Relaxed structures from a DFT study of an adlayer of atomic H on Mo(111)

They can include metastable forms and reference structures, such as a clean host or a free molecule. Learned potentials proposed many of the starting structures, and made any amorphous part.

A slab (H7Mo84), relaxed in rev-vdW-DF2 with the first 42 atoms held:
91
Lattice="11.7814 0 0 -5.8907 10.203 0 0 0 25" pbc="T T F"
Mo 9.257 0.486 6
Mo 1.683 1.943 6
Mo 5.891 3.401 6
Mo -1.683 4.859 6
Mo 2.525 6.316 6
Mo 6.732 7.774 6
Mo -0.841 9.231 6
Mo 6.732 0.972 6.909
Mo -0.841 2.429 6.909
Mo 3.366 3.887 6.909
Mo 7.574 5.344 6.909
Mo 0 6.802 6.909
Mo 4.208 8.26 6.909
Mo -3.366 9.717 6.909
Mo 0 0 7.818
Mo 4.208 1.458 7.818
Mo 8.415 2.915 7.818
Mo 0.842 4.373 7.818
Mo 5.049 5.83 7.818
Mo -2.525 7.288 7.818
Mo 1.683 8.745 7.818
Mo 9.257 0.486 8.727
Mo 1.683 1.943 8.727
Mo 5.891 3.401 8.727
Mo -1.683 4.859 8.727
Mo 2.525 6.316 8.727
Mo 6.732 7.774 8.727
Mo -0.841 9.231 8.727
Mo 6.732 0.972 9.636
Mo -0.841 2.429 9.636
Mo 3.366 3.887 9.636
Mo 7.574 5.344 9.636
Mo 0 6.802 9.636
Mo 4.208 8.26 9.636
Mo -3.366 9.717 9.636
Mo 0 0 10.545
Mo 4.208 1.458 10.545
Mo 8.415 2.915 10.545
Mo 0.842 4.373 10.545
Mo 5.049 5.83 10.545
Mo -2.525 7.288 10.545
Mo 1.683 8.745 10.545
Mo 9.253 0.484 11.466
Mo 1.683 1.944 11.467
Mo 5.894 3.4 11.471
Mo -1.686 4.858 11.465
Mo 2.522 6.314 11.459
Mo 6.733 7.772 11.46
Mo -0.844 9.232 11.472
Mo 3.379 3.878 12.35
Mo 6.726 0.978 12.369
Mo -0.847 2.437 12.353
Mo 7.568 5.35 12.359
Mo 0.005 6.796 12.354
Mo 4.209 8.255 12.388
Mo -3.37 9.702 12.367
Mo 4.211 1.459 13.333
Mo 8.411 2.905 13.326
Mo 0.834 4.373 13.321
Mo 5.049 5.823 13.313
Mo -2.541 7.283 13.327
Mo 1.672 8.731 13.321
Mo -5.888 10.2 13.317
Mo 9.256 0.481 14.216
Mo 1.68 1.953 14.194
Mo -1.693 4.856 14.213
Mo 2.525 6.312 14.216
Mo 6.72 7.765 14.242
Mo -0.856 9.236 14.227
Mo 5.901 3.414 14.253
Mo 4.195 8.262 15.027
Mo 6.735 0.928 15.102
Mo -0.849 2.436 15.058
Mo 3.343 3.881 15.067
Mo 7.571 5.357 15.082
Mo 0 6.783 15.061
Mo -3.38 9.687 15.061
Mo 11.738 0.045 15.778
Mo 4.117 1.421 15.828
Mo 8.424 3.006 15.799
Mo 0.902 4.375 15.803
Mo 5.01 5.893 15.775
Mo -2.457 7.271 15.806
Mo 1.696 8.784 15.791
H 5.847 2.412 15.988
H 2.776 0.369 16.707
H -0.609 1.648 16.746
H 7.165 0.193 16.77
H 2.582 4.12 16.769
H 7.981 4.643 16.777
H -0.77 7.016 16.759

A slab (H10Mo84), relaxed in rev-vdW-DF2 with the first 42 atoms held:
94
Lattice="11.7814 0 0 -5.8907 10.203 0 0 0 25" pbc="T T F"
Mo 9.257 0.486 6
Mo 1.683 1.943 6
Mo 5.891 3.401 6
Mo -1.683 4.859 6
Mo 2.525 6.316 6
Mo 6.732 7.774 6
Mo -0.841 9.231 6
Mo 6.732 0.972 6.909
Mo -0.841 2.429 6.909
Mo 3.366 3.887 6.909
Mo 7.574 5.344 6.909
Mo 0 6.802 6.909
Mo 4.208 8.26 6.909
Mo -3.366 9.717 6.909
Mo 0 0 7.818
Mo 4.208 1.458 7.818
Mo 8.415 2.915 7.818
Mo 0.842 4.373 7.818
Mo 5.049 5.83 7.818
Mo -2.525 7.288 7.818
Mo 1.683 8.745 7.818
Mo 9.257 0.486 8.727
Mo 1.683 1.943 8.727
Mo 5.891 3.401 8.727
Mo -1.683 4.859 8.727
Mo 2.525 6.316 8.727
Mo 6.732 7.774 8.727
Mo -0.841 9.231 8.727
Mo 6.732 0.972 9.636
Mo -0.841 2.429 9.636
Mo 3.366 3.887 9.636
Mo 7.574 5.344 9.636
Mo 0 6.802 9.636
Mo 4.208 8.26 9.636
Mo -3.366 9.717 9.636
Mo 0 0 10.545
Mo 4.208 1.458 10.545
Mo 8.415 2.915 10.545
Mo 0.842 4.373 10.545
Mo 5.049 5.83 10.545
Mo -2.525 7.288 10.545
Mo 1.683 8.745 10.545
Mo 9.258 0.483 11.473
Mo 1.683 1.946 11.465
Mo 5.893 3.4 11.466
Mo -1.684 4.857 11.477
Mo 2.527 6.32 11.463
Mo 6.733 7.775 11.467
Mo -0.839 9.229 11.472
Mo 3.364 3.879 12.35
Mo -3.376 9.708 12.349
Mo 6.728 0.972 12.359
Mo -0.851 2.422 12.366
Mo 7.579 5.346 12.372
Mo 0.004 6.789 12.367
Mo 4.205 8.247 12.357
Mo 11.776 0.006 13.328
Mo 4.204 1.456 13.323
Mo 8.415 2.908 13.332
Mo 0.852 4.375 13.321
Mo 5.058 5.838 13.323
Mo -2.531 7.29 13.33
Mo 1.69 8.736 13.335
Mo 9.259 0.462 14.211
Mo 1.682 1.95 14.199
Mo 5.873 3.392 14.197
Mo -1.693 4.85 14.247
Mo 2.533 6.299 14.21
Mo 6.717 7.778 14.221
Mo -0.847 9.232 14.198
Mo 6.694 0.973 15.057
Mo -0.821 2.456 15.099
Mo 3.395 3.86 15.067
Mo 7.596 5.333 15.093
Mo -0.022 6.796 15.087
Mo 4.209 8.254 15.089
Mo -3.368 9.731 15.065
Mo 4.145 1.397 15.812
Mo 8.332 2.935 15.825
Mo 0.818 4.312 15.806
Mo 5.001 5.766 15.805
Mo -2.488 7.302 15.829
Mo 1.647 8.79 15.824
Mo 5.851 10.143 15.801
H 9.625 1.398 15.973
H 1.696 6.745 15.965
H 7.283 6.999 15.992
H 7.227 0.244 16.72
H 7.385 4.355 16.681
H -0.799 7.299 16.717
H 2.997 0.149 16.776
H -0.1 2.932 16.763
H 3.757 4.621 16.754
H 4.815 8.817 16.78

A slab (H10Mo84), relaxed in rev-vdW-DF2 with the first 42 atoms held:
94
Lattice="11.7814 0 0 -5.8907 10.203 0 0 0 25" pbc="T T F"
Mo 9.257 0.486 6
Mo 1.683 1.943 6
Mo 5.891 3.401 6
Mo -1.683 4.859 6
Mo 2.525 6.316 6
Mo 6.732 7.774 6
Mo -0.841 9.231 6
Mo 6.732 0.972 6.909
Mo -0.841 2.429 6.909
Mo 3.366 3.887 6.909
Mo 7.574 5.344 6.909
Mo 0 6.802 6.909
Mo 4.208 8.26 6.909
Mo -3.366 9.717 6.909
Mo 0 0 7.818
Mo 4.208 1.458 7.818
Mo 8.415 2.915 7.818
Mo 0.842 4.373 7.818
Mo 5.049 5.83 7.818
Mo -2.525 7.288 7.818
Mo 1.683 8.745 7.818
Mo 9.257 0.486 8.727
Mo 1.683 1.943 8.727
Mo 5.891 3.401 8.727
Mo -1.683 4.859 8.727
Mo 2.525 6.316 8.727
Mo 6.732 7.774 8.727
Mo -0.841 9.231 8.727
Mo 6.732 0.972 9.636
Mo -0.841 2.429 9.636
Mo 3.366 3.887 9.636
Mo 7.574 5.344 9.636
Mo 0 6.802 9.636
Mo 4.208 8.26 9.636
Mo -3.366 9.717 9.636
Mo 0 0 10.545
Mo 4.208 1.458 10.545
Mo 8.415 2.915 10.545
Mo 0.842 4.373 10.545
Mo 5.049 5.83 10.545
Mo -2.525 7.288 10.545
Mo 1.683 8.745 10.545
Mo 9.259 0.484 11.469
Mo 1.681 1.945 11.466
Mo 5.893 3.4 11.469
Mo -1.685 4.857 11.476
Mo 2.527 6.321 11.464
Mo 6.733 7.774 11.465
Mo -0.841 9.227 11.471
Mo 3.362 3.882 12.349
Mo 6.729 0.968 12.357
Mo -0.85 2.422 12.368
Mo 7.579 5.346 12.37
Mo 0.005 6.789 12.369
Mo 4.205 8.251 12.358
Mo -3.361 9.716 12.354
Mo 11.772 0.009 13.331
Mo 4.2 1.453 13.32
Mo 8.412 2.905 13.332
Mo 0.847 4.376 13.324
Mo 5.056 5.838 13.325
Mo -2.527 7.29 13.332
Mo 1.685 8.732 13.333
Mo 9.249 0.46 14.208
Mo 1.688 1.954 14.208
Mo 5.875 3.388 14.2
Mo -1.691 4.849 14.244
Mo 2.533 6.306 14.214
Mo 6.718 7.779 14.191
Mo -0.85 9.23 14.213
Mo 6.688 0.965 15.063
Mo -0.824 2.447 15.099
Mo 3.39 3.87 15.065
Mo 7.593 5.327 15.09
Mo -0.03 6.789 15.096
Mo 4.21 8.262 15.087
Mo -3.37 9.746 15.068
Mo 4.188 1.449 15.799
Mo 8.346 2.932 15.824
Mo 0.816 4.314 15.809
Mo 5.001 5.773 15.802
Mo -2.49 7.303 15.825
Mo 1.653 8.79 15.823
Mo 5.916 10.134 15.814
H 9.646 1.352 15.959
H 1.685 6.732 15.976
H 7.255 6.98 15.974
H 7.25 0.25 16.72
H 7.438 4.366 16.695
H -0.813 7.274 16.728
H -4.226 9.677 16.743
H -0.158 2.973 16.77
H 3.762 4.63 16.751
H 4.889 8.776 16.763

A slab (H10Mo84), relaxed in rev-vdW-DF2 with the first 42 atoms held:
94
Lattice="11.7814 0 0 -5.8907 10.203 0 0 0 25" pbc="T T F"
Mo 9.257 0.486 6
Mo 1.683 1.943 6
Mo 5.891 3.401 6
Mo -1.683 4.859 6
Mo 2.525 6.316 6
Mo 6.732 7.774 6
Mo -0.841 9.231 6
Mo 6.732 0.972 6.909
Mo -0.841 2.429 6.909
Mo 3.366 3.887 6.909
Mo 7.574 5.344 6.909
Mo 0 6.802 6.909
Mo 4.208 8.26 6.909
Mo -3.366 9.717 6.909
Mo 0 0 7.818
Mo 4.208 1.458 7.818
Mo 8.415 2.915 7.818
Mo 0.842 4.373 7.818
Mo 5.049 5.83 7.818
Mo -2.525 7.288 7.818
Mo 1.683 8.745 7.818
Mo 9.257 0.486 8.727
Mo 1.683 1.943 8.727
Mo 5.891 3.401 8.727
Mo -1.683 4.859 8.727
Mo 2.525 6.316 8.727
Mo 6.732 7.774 8.727
Mo -0.841 9.231 8.727
Mo 6.732 0.972 9.636
Mo -0.841 2.429 9.636
Mo 3.366 3.887 9.636
Mo 7.574 5.344 9.636
Mo 0 6.802 9.636
Mo 4.208 8.26 9.636
Mo -3.366 9.717 9.636
Mo 0 0 10.545
Mo 4.208 1.458 10.545
Mo 8.415 2.915 10.545
Mo 0.842 4.373 10.545
Mo 5.049 5.83 10.545
Mo -2.525 7.288 10.545
Mo 1.683 8.745 10.545
Mo 9.256 0.485 11.476
Mo 1.685 1.948 11.465
Mo 5.889 3.401 11.466
Mo -1.683 4.854 11.469
Mo 2.525 6.314 11.465
Mo 6.731 7.774 11.467
Mo -0.839 9.229 11.468
Mo 7.577 5.337 12.35
Mo -3.369 9.711 12.348
Mo 6.739 0.975 12.373
Mo -0.833 2.42 12.37
Mo 3.378 3.881 12.358
Mo -0.006 6.798 12.361
Mo 4.198 8.256 12.364
Mo 0.001 0.003 13.326
Mo 4.219 1.463 13.326
Mo 8.41 2.919 13.33
Mo 0.839 4.365 13.334
Mo 5.035 5.832 13.329
Mo -2.534 7.278 13.319
Mo 1.675 8.736 13.331
Mo 9.249 0.482 14.248
Mo 1.694 1.932 14.204
Mo 5.872 3.409 14.226
Mo -1.7 4.857 14.218
Mo 2.523 6.3 14.188
Mo 6.731 7.773 14.203
Mo -0.855 9.216 14.2
Mo 6.749 0.95 15.094
Mo -0.869 2.43 15.096
Mo 3.369 3.878 15.085
Mo 7.567 5.371 15.072
Mo -0.046 6.785 15.066
Mo 4.211 8.283 15.093
Mo -3.353 9.697 15.058
Mo 4.162 1.393 15.802
Mo 8.453 2.932 15.828
Mo 0.895 4.413 15.83
Mo 5.112 5.818 15.81
Mo -2.53 7.275 15.797
Mo 1.617 8.762 15.822
Mo 5.867 10.146 15.804
H 0.845 2.356 15.964
H 6.423 2.614 15.986
H 2.923 7.174 15.955
H 6.622 0.001 16.707
H 2.923 0.244 16.747
H 10.119 2.857 16.737
H 0.608 6.095 16.698
H 4.962 8.742 16.75
H 2.609 4.296 16.756
H 6.739 5.393 16.766

A slab (H10Mo84), relaxed in rev-vdW-DF2 with the first 42 atoms held:
94
Lattice="11.7814 0 0 -5.8907 10.203 0 0 0 25" pbc="T T F"
Mo 9.257 0.486 6
Mo 1.683 1.943 6
Mo 5.891 3.401 6
Mo -1.683 4.859 6
Mo 2.525 6.316 6
Mo 6.732 7.774 6
Mo -0.841 9.231 6
Mo 6.732 0.972 6.909
Mo -0.841 2.429 6.909
Mo 3.366 3.887 6.909
Mo 7.574 5.344 6.909
Mo 0 6.802 6.909
Mo 4.208 8.26 6.909
Mo -3.366 9.717 6.909
Mo 0 0 7.818
Mo 4.208 1.458 7.818
Mo 8.415 2.915 7.818
Mo 0.842 4.373 7.818
Mo 5.049 5.83 7.818
Mo -2.525 7.288 7.818
Mo 1.683 8.745 7.818
Mo 9.257 0.486 8.727
Mo 1.683 1.943 8.727
Mo 5.891 3.401 8.727
Mo -1.683 4.859 8.727
Mo 2.525 6.316 8.727
Mo 6.732 7.774 8.727
Mo -0.841 9.231 8.727
Mo 6.732 0.972 9.636
Mo -0.841 2.429 9.636
Mo 3.366 3.887 9.636
Mo 7.574 5.344 9.636
Mo 0 6.802 9.636
Mo 4.208 8.26 9.636
Mo -3.366 9.717 9.636
Mo 0 0 10.545
Mo 4.208 1.458 10.545
Mo 8.415 2.915 10.545
Mo 0.842 4.373 10.545
Mo 5.049 5.83 10.545
Mo -2.525 7.288 10.545
Mo 1.683 8.745 10.545
Mo 9.255 0.479 11.469
Mo 1.683 1.937 11.474
Mo 5.892 3.403 11.463
Mo -1.68 4.858 11.461
Mo 2.523 6.31 11.472
Mo 6.733 7.776 11.467
Mo -0.842 9.233 11.47
Mo 7.568 5.337 12.346
Mo 6.726 0.963 12.364
Mo -0.844 2.429 12.358
Mo 3.359 3.87 12.363
Mo -0.002 6.811 12.356
Mo 4.219 8.249 12.356
Mo -3.371 9.708 12.371
Mo 4.212 1.464 13.326
Mo 8.418 2.914 13.32
Mo 0.84 4.364 13.33
Mo 5.053 5.826 13.323
Mo -2.525 7.299 13.325
Mo 1.678 8.738 13.33
Mo 5.891 10.191 13.335
Mo 9.238 0.473 14.203
Mo 1.673 1.915 14.234
Mo 5.89 3.404 14.199
Mo -1.692 4.851 14.179
Mo 2.512 6.295 14.207
Mo 6.73 7.749 14.23
Mo -0.861 9.225 14.228
Mo 6.757 0.978 15.102
Mo -0.863 2.432 15.056
Mo 3.373 3.899 15.102
Mo 7.575 5.31 15.06
Mo -0.006 6.795 15.064
Mo 4.202 8.245 15.055
Mo -3.366 9.714 15.12
Mo 11.689 0.034 15.832
Mo 4.165 1.406 15.8
Mo 8.369 2.878 15.804
Mo 0.756 4.412 15.822
Mo 5.001 5.771 15.801
Mo -2.56 7.173 15.803
Mo 1.734 8.685 15.824
H 2.03 2.849 15.996
H -4.747 8.67 15.985
H 0.001 9.703 15.994
H 10.864 1.525 16.71
H -0.136 5.881 16.701
H 3.332 8.099 16.718
H 3.112 0.133 16.794
H 7.129 1.761 16.768
H 4.037 4.416 16.779
H 8.149 5.859 16.769

A slab (H14Mo84), relaxed in rev-vdW-DF2 with the first 42 atoms held:
98
Lattice="11.7814 0 0 -5.8907 10.203 0 0 0 25" pbc="T T F"
Mo 9.257 0.486 6
Mo 1.683 1.943 6
Mo 5.891 3.401 6
Mo -1.683 4.859 6
Mo 2.525 6.316 6
Mo 6.732 7.774 6
Mo -0.841 9.231 6
Mo 6.732 0.972 6.909
Mo -0.841 2.429 6.909
Mo 3.366 3.887 6.909
Mo 7.574 5.344 6.909
Mo 0 6.802 6.909
Mo 4.208 8.26 6.909
Mo -3.366 9.717 6.909
Mo 0 0 7.818
Mo 4.208 1.458 7.818
Mo 8.415 2.915 7.818
Mo 0.842 4.373 7.818
Mo 5.049 5.83 7.818
Mo -2.525 7.288 7.818
Mo 1.683 8.745 7.818
Mo 9.257 0.486 8.727
Mo 1.683 1.943 8.727
Mo 5.891 3.401 8.727
Mo -1.683 4.859 8.727
Mo 2.525 6.316 8.727
Mo 6.732 7.774 8.727
Mo -0.841 9.231 8.727
Mo 6.732 0.972 9.636
Mo -0.841 2.429 9.636
Mo 3.366 3.887 9.636
Mo 7.574 5.344 9.636
Mo 0 6.802 9.636
Mo 4.208 8.26 9.636
Mo -3.366 9.717 9.636
Mo 0 0 10.545
Mo 4.208 1.458 10.545
Mo 8.415 2.915 10.545
Mo 0.842 4.373 10.545
Mo 5.049 5.83 10.545
Mo -2.525 7.288 10.545
Mo 1.683 8.745 10.545
Mo 9.255 0.482 11.478
Mo 1.68 1.938 11.474
Mo 5.891 3.401 11.461
Mo -1.682 4.852 11.472
Mo 2.524 6.312 11.469
Mo 6.729 7.77 11.472
Mo -0.841 9.231 11.462
Mo 6.737 0.963 12.357
Mo -0.846 2.408 12.368
Mo 3.35 3.879 12.357
Mo 7.575 5.341 12.355
Mo 0.003 6.784 12.351
Mo 4.196 8.249 12.374
Mo -3.379 9.713 12.356
Mo 4.219 1.464 13.323
Mo 8.413 2.917 13.331
Mo 0.842 4.358 13.329
Mo 5.054 5.833 13.325
Mo -2.526 7.288 13.313
Mo 1.68 8.741 13.329
Mo 5.891 10.196 13.338
Mo 5.879 3.393 14.132
Mo -0.855 9.231 14.136
Mo 9.204 0.478 14.233
Mo 1.677 1.901 14.22
Mo -1.71 4.846 14.176
Mo 2.501 6.274 14.217
Mo 6.74 7.736 14.202
Mo 6.732 0.96 15.146
Mo -0.85 2.414 15.103
Mo 3.385 3.882 15.095
Mo -0.009 6.799 15.086
Mo 4.193 8.234 15.092
Mo -3.343 9.73 15.107
Mo 7.553 5.353 15.153
Mo 4.174 1.39 15.799
Mo 8.313 2.892 15.793
Mo 0.756 4.268 15.823
Mo 5.02 5.716 15.815
Mo -2.553 7.239 15.778
Mo 1.555 8.69 15.834
Mo 5.818 10.073 15.824
H 10.088 0.98 16.042
H 2.871 7.162 15.982
H 2.113 2.856 16.072
H -0.823 5.408 16.068
H -4.566 8.701 16.116
H 6.518 4.688 16.541
H 0.364 10.006 16.533
H 6.989 1.916 16.743
H 3.245 0.035 16.777
H -0.381 3.085 16.801
H 4.052 4.382 16.78
H 8.389 5.866 16.764
H 0.304 7.585 16.766
H 4.788 8.78 16.794

A slab (H14Mo84), relaxed in rev-vdW-DF2 with the first 42 atoms held:
98
Lattice="11.7814 0 0 -5.8907 10.203 0 0 0 25" pbc="T T F"
Mo 9.257 0.486 6
Mo 1.683 1.943 6
Mo 5.891 3.401 6
Mo -1.683 4.859 6
Mo 2.525 6.316 6
Mo 6.732 7.774 6
Mo -0.841 9.231 6
Mo 6.732 0.972 6.909
Mo -0.841 2.429 6.909
Mo 3.366 3.887 6.909
Mo 7.574 5.344 6.909
Mo 0 6.802 6.909
Mo 4.208 8.26 6.909
Mo -3.366 9.717 6.909
Mo 0 0 7.818
Mo 4.208 1.458 7.818
Mo 8.415 2.915 7.818
Mo 0.842 4.373 7.818
Mo 5.049 5.83 7.818
Mo -2.525 7.288 7.818
Mo 1.683 8.745 7.818
Mo 9.257 0.486 8.727
Mo 1.683 1.943 8.727
Mo 5.891 3.401 8.727
Mo -1.683 4.859 8.727
Mo 2.525 6.316 8.727
Mo 6.732 7.774 8.727
Mo -0.841 9.231 8.727
Mo 6.732 0.972 9.636
Mo -0.841 2.429 9.636
Mo 3.366 3.887 9.636
Mo 7.574 5.344 9.636
Mo 0 6.802 9.636
Mo 4.208 8.26 9.636
Mo -3.366 9.717 9.636
Mo 0 0 10.545
Mo 4.208 1.458 10.545
Mo 8.415 2.915 10.545
Mo 0.842 4.373 10.545
Mo 5.049 5.83 10.545
Mo -2.525 7.288 10.545
Mo 1.683 8.745 10.545
Mo 9.261 0.489 11.466
Mo 1.683 1.949 11.477
Mo 5.89 3.4 11.467
Mo -1.682 4.857 11.469
Mo 2.525 6.312 11.467
Mo 6.731 7.77 11.468
Mo -0.838 9.228 11.476
Mo 4.214 8.264 12.34
Mo 6.733 0.966 12.37
Mo -0.836 2.434 12.361
Mo 3.366 3.877 12.368
Mo 7.563 5.337 12.36
Mo -0.004 6.802 12.363
Mo -3.361 9.715 12.39
Mo 11.778 0.002 13.311
Mo 4.211 1.462 13.328
Mo 8.415 2.915 13.322
Mo 0.835 4.382 13.345
Mo 5.035 5.805 13.337
Mo -2.524 7.277 13.318
Mo 1.687 8.742 13.326
Mo 2.524 6.306 14.124
Mo 9.27 0.499 14.191
Mo 1.669 1.967 14.246
Mo 5.888 3.392 14.183
Mo -1.708 4.856 14.17
Mo 6.7 7.758 14.211
Mo -0.822 9.2 14.24
Mo 4.209 8.262 15.039
Mo 6.735 0.946 15.095
Mo -0.829 2.411 15.108
Mo 7.555 5.354 15.102
Mo -0.004 6.82 15.136
Mo -3.376 9.706 15.054
Mo 3.34 3.877 15.153
Mo -0.015 0.033 15.795
Mo 4.245 1.472 15.845
Mo 8.403 2.904 15.776
Mo 0.859 4.433 15.839
Mo 4.985 5.886 15.836
Mo -2.556 7.233 15.824
Mo 1.734 8.707 15.833
H 8.29 0.345 16.035
H 2.27 1.15 16.028
H -1.089 4.061 16.006
H 6.235 4.311 15.986
H -4.285 8.311 16.004
H -1.695 9.647 15.996
H 2.566 4.762 16.606
H 1.144 7.072 16.591
H 5.949 1.567 16.687
H 4.093 3.119 16.711
H 8.397 5.755 16.732
H -1.048 6.516 16.677
H 4.119 7.371 16.696
H -0.764 1.522 16.76

A slab (H14Mo84), relaxed in rev-vdW-DF2 with the first 42 atoms held:
98
Lattice="11.7814 0 0 -5.8907 10.203 0 0 0 25" pbc="T T F"
Mo 9.257 0.486 6
Mo 1.683 1.943 6
Mo 5.891 3.401 6
Mo -1.683 4.859 6
Mo 2.525 6.316 6
Mo 6.732 7.774 6
Mo -0.841 9.231 6
Mo 6.732 0.972 6.909
Mo -0.841 2.429 6.909
Mo 3.366 3.887 6.909
Mo 7.574 5.344 6.909
Mo 0 6.802 6.909
Mo 4.208 8.26 6.909
Mo -3.366 9.717 6.909
Mo 0 0 7.818
Mo 4.208 1.458 7.818
Mo 8.415 2.915 7.818
Mo 0.842 4.373 7.818
Mo 5.049 5.83 7.818
Mo -2.525 7.288 7.818
Mo 1.683 8.745 7.818
Mo 9.257 0.486 8.727
Mo 1.683 1.943 8.727
Mo 5.891 3.401 8.727
Mo -1.683 4.859 8.727
Mo 2.525 6.316 8.727
Mo 6.732 7.774 8.727
Mo -0.841 9.231 8.727
Mo 6.732 0.972 9.636
Mo -0.841 2.429 9.636
Mo 3.366 3.887 9.636
Mo 7.574 5.344 9.636
Mo 0 6.802 9.636
Mo 4.208 8.26 9.636
Mo -3.366 9.717 9.636
Mo 0 0 10.545
Mo 4.208 1.458 10.545
Mo 8.415 2.915 10.545
Mo 0.842 4.373 10.545
Mo 5.049 5.83 10.545
Mo -2.525 7.288 10.545
Mo 1.683 8.745 10.545
Mo 9.253 0.486 11.473
Mo 1.684 1.943 11.469
Mo 5.895 3.399 11.467
Mo -1.681 4.857 11.461
Mo 2.529 6.317 11.473
Mo 6.737 7.769 11.477
Mo -0.844 9.238 11.467
Mo -0.003 6.792 12.34
Mo 6.74 0.961 12.366
Mo -0.851 2.428 12.359
Mo 3.364 3.88 12.358
Mo 7.588 5.345 12.362
Mo 4.211 8.257 12.401
Mo -3.366 9.71 12.367
Mo 4.216 1.461 13.339
Mo 8.411 2.924 13.334
Mo 0.834 4.369 13.315
Mo 5.051 5.812 13.328
Mo -2.527 7.282 13.327
Mo 1.671 8.751 13.328
Mo -5.887 10.199 13.325
Mo 5.895 3.388 14.12
Mo 9.219 0.496 14.237
Mo 1.68 1.959 14.19
Mo -1.693 4.869 14.17
Mo 2.521 6.28 14.204
Mo 6.757 7.764 14.239
Mo -0.84 9.254 14.161
Mo 0 6.801 15.045
Mo -0.82 2.411 15.086
Mo 3.341 3.875 15.127
Mo 4.203 8.254 15.065
Mo -3.388 9.721 15.089
Mo 6.762 0.986 15.172
Mo 7.564 5.351 15.155
Mo 0.005 0.039 15.831
Mo 4.189 1.481 15.791
Mo 8.383 2.917 15.813
Mo 0.84 4.363 15.814
Mo 5.103 5.751 15.829
Mo -2.484 7.263 15.833
Mo 1.615 8.698 15.83
H -1.224 4.061 15.95
H 2.939 7.163 15.994
H 5.744 7.648 16.033
H -1.816 9.125 15.981
H 3.876 9.889 16.011
H 4.681 3.913 16.41
H -3.091 5.679 16.631
H 1.713 0.062 16.699
H 6.882 2.096 16.67
H 2.451 4.262 16.746
H 6.597 5.026 16.734
H 0.332 7.557 16.737
H 0.61 10.065 16.655
H -0.352 1.691 16.752

A slab (H14Mo84), relaxed in rev-vdW-DF2 with the first 42 atoms held:
98
Lattice="11.7814 0 0 -5.8907 10.203 0 0 0 25" pbc="T T F"
Mo 9.257 0.486 6
Mo 1.683 1.943 6
Mo 5.891 3.401 6
Mo -1.683 4.859 6
Mo 2.525 6.316 6
Mo 6.732 7.774 6
Mo -0.841 9.231 6
Mo 6.732 0.972 6.909
Mo -0.841 2.429 6.909
Mo 3.366 3.887 6.909
Mo 7.574 5.344 6.909
Mo 0 6.802 6.909
Mo 4.208 8.26 6.909
Mo -3.366 9.717 6.909
Mo 0 0 7.818
Mo 4.208 1.458 7.818
Mo 8.415 2.915 7.818
Mo 0.842 4.373 7.818
Mo 5.049 5.83 7.818
Mo -2.525 7.288 7.818
Mo 1.683 8.745 7.818
Mo 9.257 0.486 8.727
Mo 1.683 1.943 8.727
Mo 5.891 3.401 8.727
Mo -1.683 4.859 8.727
Mo 2.525 6.316 8.727
Mo 6.732 7.774 8.727
Mo -0.841 9.231 8.727
Mo 6.732 0.972 9.636
Mo -0.841 2.429 9.636
Mo 3.366 3.887 9.636
Mo 7.574 5.344 9.636
Mo 0 6.802 9.636
Mo 4.208 8.26 9.636
Mo -3.366 9.717 9.636
Mo 0 0 10.545
Mo 4.208 1.458 10.545
Mo 8.415 2.915 10.545
Mo 0.842 4.373 10.545
Mo 5.049 5.83 10.545
Mo -2.525 7.288 10.545
Mo 1.683 8.745 10.545
Mo 9.256 0.485 11.47
Mo 1.678 1.939 11.472
Mo 5.897 3.396 11.474
Mo -1.681 4.857 11.467
Mo 2.528 6.321 11.463
Mo 6.732 7.772 11.469
Mo -0.846 9.23 11.466
Mo 6.727 0.971 12.364
Mo -0.836 2.421 12.363
Mo 3.366 3.891 12.393
Mo 7.579 5.331 12.36
Mo 0.007 6.807 12.357
Mo 4.207 8.251 12.363
Mo -3.377 9.713 12.361
Mo 4.209 1.451 13.322
Mo 8.432 2.909 13.343
Mo 0.837 4.374 13.309
Mo 5.052 5.836 13.32
Mo -2.527 7.286 13.322
Mo 1.671 8.755 13.333
Mo 5.877 10.186 13.345
Mo 9.245 0.475 14.116
Mo 1.644 1.931 14.23
Mo 5.909 3.371 14.231
Mo -1.668 4.868 14.179
Mo 2.527 6.345 14.228
Mo 6.735 7.75 14.177
Mo -0.867 9.229 14.168
Mo 3.348 3.919 15.035
Mo 6.725 0.992 15.138
Mo -0.811 2.415 15.15
Mo 7.566 5.329 15.1
Mo 0.021 6.776 15.093
Mo 4.176 8.219 15.14
Mo -3.373 9.724 15.099
Mo 4.168 1.421 15.816
Mo 8.441 2.873 15.84
Mo 0.819 4.4 15.793
Mo 5.088 5.819 15.821
Mo -2.529 7.282 15.774
Mo 1.687 8.773 15.831
Mo 5.825 10.18 15.837
H 2.446 2.514 15.999
H 5.005 3.784 15.998
H -2.646 4.725 15.995
H -0.259 8.429 15.991
H -4.67 8.683 16.009
H 10.485 1.262 16.528
H 7.835 1.263 16.618
H 3.394 9.124 16.575
H 5.674 0.689 16.666
H -0.416 3.32 16.749
H 0.061 5.895 16.742
H 4.929 7.479 16.691
H -2.573 10.171 16.738
H 6.782 5.739 16.752
